Relaxed structures from a DFT study of these cases:
- an inhibitor layer of butylphosphonic acid (bound by BuPO3H2 → PC4H10O3* + H*) on wurtzite CoO(0001) with 5.7 bridging OH per nm² (a model of cobalt's native oxide)
- a full inhibitor layer of butylphosphonic acid (bound by BuPO3H2 → PC4H10O3* + H*) on wurtzite CoO(0001) with 5.7 bridging OH per nm² (a model of cobalt's native oxide)

They can include metastable forms and reference structures, such as a clean host or a free molecule. Learned potentials proposed many of the starting structures, and made any amorphous part.

A slab (C12Co48H49O65P3), relaxed in r2SCAN+rVV10 with the first 40 atoms held:
177
Lattice="12.7368 0 0 -6.3684 11.0304 0 0 0 30" pbc="T T F"
H 1.754 0.906 6
H 8.122 0.905 6.001
H 0.161 3.662 6
H 6.529 3.664 6.001
H -1.429 6.42 6.001
H 4.937 6.42 6
H -3.023 9.176 6.001
H 3.343 9.177 6.001
O 1.616 0.841 6.953
O 7.983 0.842 6.953
O 4.662 0.851 7.036
O 11.029 0.853 7.035
O 0.023 3.599 6.952
O 3.07 3.609 7.035
O 6.391 3.6 6.953
O 9.437 3.61 7.036
O -1.568 6.356 6.953
O 1.477 6.366 7.035
O 4.799 6.357 6.953
O 7.845 6.368 7.035
O -3.161 9.113 6.953
O -0.115 9.124 7.035
O 3.206 9.114 6.953
O 6.253 9.125 7.036
Co -0.131 1.685 7.573
Co 6.237 1.686 7.574
Co -1.722 4.443 7.574
Co 4.645 4.444 7.575
Co -3.314 7.199 7.574
Co 3.053 7.201 7.575
Co -4.906 9.958 7.574
Co 1.461 9.959 7.574
Co 3.227 1.888 7.74
Co 9.595 1.89 7.74
Co 1.635 4.645 7.739
Co 8.002 4.647 7.74
Co 0.044 7.403 7.741
Co 6.411 7.405 7.74
Co -1.549 10.16 7.74
Co 4.818 10.162 7.739
O 6.356 1.839 9.528
O -0.021 1.872 9.532
O 4.721 4.514 9.525
O -1.64 4.6 9.536
O -3.222 7.343 9.535
O 3.099 7.362 9.53
O -4.8 10.123 9.532
O 1.543 10.121 9.545
O 3.111 1.836 9.682
O 9.495 1.862 9.67
O 1.528 4.612 9.695
O 7.927 4.569 9.687
O -0.015 7.315 9.694
O 6.296 7.335 9.652
O -1.61 10.059 9.678
O 4.727 10.091 9.675
Co 4.67 6.374 10.108
Co 4.754 0.919 10.176
Co 11.121 0.953 10.218
Co -3.251 9.164 10.227
Co 3.102 9.173 10.237
Co 6.358 9.192 10.243
Co 1.501 0.904 10.267
Co 7.915 0.912 10.265
Co -0.089 3.691 10.31
Co 3.115 3.693 10.33
Co 6.312 3.653 10.256
Co -1.647 6.411 10.263
Co 7.918 6.435 10.254
Co 0.003 9.158 10.322
Co 9.554 3.701 10.367
Co 1.574 6.436 10.415
O 4.716 6.213 12.013
O 4.723 0.906 12.119
O 11.063 0.923 12.145
O 1.533 0.831 12.243
O 7.974 0.911 12.223
O 6.32 3.606 12.227
O -0.111 3.656 12.238
O -1.656 6.441 12.201
O 7.815 6.474 12.193
O 6.371 9.143 12.188
O -3.209 9.163 12.193
O 3.163 9.166 12.211
O 3.028 3.671 12.292
O 9.524 3.719 12.303
O -0.013 9.149 12.288
O 1.66 6.491 12.37
Co -0.053 1.833 12.775
Co 3.12 1.802 12.781
Co 6.339 1.775 12.782
Co 4.696 4.476 12.816
Co -3.255 7.31 12.757
Co 3.319 7.324 12.833
Co 6.172 7.308 12.795
Co -1.619 10.113 12.767
Co 1.595 10.106 12.813
Co 4.77 10.106 12.76
Co 7.86 4.633 12.915
Co -4.808 10.029 12.896
Co 9.568 1.859 13.02
Co -1.683 4.643 13.142
Co 1.467 4.609 13.113
Co -0.055 7.316 13.066
O -0.092 5.514 14.081
O 4.762 7.514 14.231
O 8.176 2.922 14.373
O 3.573 1.775 14.743
O 5.315 10.263 14.658
O 6.109 1.45 14.788
O -0.226 1.65 14.75
O 4.997 4.943 14.798
O 7.608 5.53 14.767
H 4.801 5.92 14.822
O -3.276 7.253 14.804
H 4.828 8.323 14.763
O -1.787 10.49 14.785
O 1.644 10.461 14.833
O 10.035 1.118 14.889
H 7.506 2.502 14.944
H 8.856 3.386 14.91
O -4.37 9.726 14.872
H 7.289 0.077 14.975
O 1.651 3.611 14.962
O -2.729 4.779 15.019
H 5.966 4.949 14.968
H -0.07 5.533 15.041
O -0.674 8.011 14.973
H -4.191 8.764 14.986
H -3.459 10.094 14.969
H 2.463 11.018 14.976
H 0.906 2.98 15.073
H 2.453 3.06 15.073
H -1.585 7.646 15.061
H -0.814 8.973 15.058
P 11.461 0.637 15.239
P 4.735 0.93 15.255
P 8.988 5.874 15.345
C 11.614 0.532 17.025
C 4.735 0.937 17.05
C 8.795 6.028 17.127
H -0.084 0.25 17.226
H 7.221 4.562 17.214
H -0.167 10.38 17.187
H -0.974 2.673 17.267
H 8.171 6.91 17.308
H 3.845 0.388 17.376
H 6.862 0.96 17.383
H 4.609 1.974 17.377
H 4.616 10.736 17.371
C 6.006 0.326 17.644
H 10.177 2.017 17.61
H 8.813 3.925 17.602
H -2.961 6.226 17.569
C 11.249 1.83 17.741
C 8.152 4.788 17.747
C 5.945 0.164 19.157
C 11.587 1.799 19.227
C 7.843 4.946 19.23
H -0.071 1.65 19.344
H 6.188 3.557 19.284
H 1.13 9.689 19.293
H 7.214 5.832 19.372
H -1.245 10.517 19.413
H 8.081 0.309 19.495
H -1.122 3.951 19.486
H 5.703 1.128 19.616
H 11.107 0.93 19.691
H 7.744 2.821 19.657
C 0.885 10.662 19.724
C 7.139 3.721 19.795
H 8.771 5.138 19.779
C -1.578 3.07 19.946
H 10.076 3.196 19.895
H 0.838 10.548 20.808
H 6.933 3.824 20.862
H -1.294 3.056 20.999
